Relaxed surfaces of SiGaSeAs (R3m)

Miller indices refer to the conventional cell with roughly a = 3.7 Å, c = 24.1 Å. A slab's termination, or an adsorbate's site, needn't be the most stable one. Unless it was free, the lattice is the bulk crystal's, which may come from another functional.

A (0001) slab (2 As, 2 Ga, 2 Se and 2 Si atoms), relaxed in r2SCAN with the first 4 atoms held:
8
Lattice="3.7153 0 0 -1.8576 3.2175 0 0 0 26.883" pbc="T T F"
Ga 1.858 1.073 10.439
Se 0 0 11.611
As 0 2.145 15.272
Si 0 0 16.34
As 0 0 6.978
Si 1.858 1.073 8.04
Ga 0 0 18.739
Se 0 2.145 19.912

A (11-20) slab (7 As, 7 Ga, 7 Se and 7 Si atoms), relaxed in r2SCAN:
28
Lattice="6.4351 0 0 2.145 8.302 0 0 0 25.0858" pbc="T T F"
Se 2.175 3.609 6.703
As 4.261 7.031 7.071
Ga 6.859 2.352 7.492
Si 2.506 8.276 7.629
Ga 3.138 2.512 8.63
Si 3.083 0.086 8.752
Se 5.291 3.673 8.753
As 7.335 7.2 8.909
Se 2.105 3.621 10.631
Si 6.371 0.077 10.68
Ga 6.366 2.497 10.675
As 4.243 7.367 10.683
Si 3.16 0.103 12.543
Ga 3.154 2.5 12.543
Se 5.313 3.674 12.543
As 7.437 7.311 12.543
Si 6.371 0.077 14.406
Ga 6.366 2.497 14.411
As 4.243 7.367 14.403
Se 2.105 3.621 14.455
As 7.335 7.2 16.177
Si 3.083 0.086 16.334
Se 5.291 3.673 16.333
Ga 3.138 2.512 16.456
Si 2.506 8.276 17.457
Ga 6.859 2.352 17.594
As 4.261 7.031 18.015
Se 2.175 3.609 18.382

A (1 0 -1 10) slab (7 As, 7 Ga, 7 Se and 7 Si atoms), relaxed in r2SCAN with the first 12 atoms held:
28
Lattice="3.7153 0 0 0 13.5629 0 0 0 29.4269" pbc="T T F"
As 1.858 12.076 12.609
Se 1.858 6.442 12.878
Si 1.858 0.863 13.078
Ga 0 4.877 13.149
As 0 1.057 14.579
Se 0 8.987 14.848
Si 0 3.407 15.047
Ga 1.858 7.421 15.118
As 1.858 3.602 16.548
Se 1.858 11.531 16.817
Si 1.858 5.952 17.017
Ga 0 9.966 17.088
Se 0 12.068 7.037
Ga 1.858 10.761 8.003
Se 1.858 1.273 8.937
Ga 0 13.253 9.235
Si 1.858 8.863 9.375
As 0 9.443 10.816
Se 0 3.89 10.909
Si 0 11.778 11.141
Ga 1.858 2.308 11.16
As 0 6.105 18.509
Si 0 8.43 19.015
Ga 1.858 12.252 19.096
Se 0 0.035 20.035
As 1.858 8.419 20.563
Si 1.858 10.745 20.876
As 0 11.881 21.916

A (0 1 -1 11) slab (7 As, 7 Ga, 7 Se and 7 Si atoms), relaxed in r2SCAN with the first 12 atoms held:
28
Lattice="3.7153 0 0 1.8576 14.4259 0 0 0 28.8454" pbc="T T F"
As 1.858 1.067 12.525
Se 1.858 9.001 12.617
Si 3.715 2.559 12.781
Ga 1.858 6.572 12.893
As 1.858 12.862 14.377
Se 3.715 6.369 14.469
Si 3.715 14.354 14.633
Ga 3.715 3.941 14.745
As 3.715 10.231 16.228
Se 1.858 3.738 16.32
Si 1.858 11.723 16.485
Ga 1.858 1.31 16.596
As 3.715 8.808 6.888
Si 1.858 10.303 7.04
As 1.858 6.296 8.848
Si 3.715 7.793 9.039
Ga 1.858 11.125 9.215
As 3.715 3.692 10.683
Se 3.715 11.711 10.678
Si 1.858 5.177 10.945
Ga 3.715 9.196 11.023
Se 3.715 1.056 18.175
Si 3.715 9.067 18.274
Ga 1.858 13.037 18.488
As 1.858 7.792 18.82
Se 3.715 12.725 20.015
Ga 3.715 10.295 20.584
Se 1.858 9.84 21.945
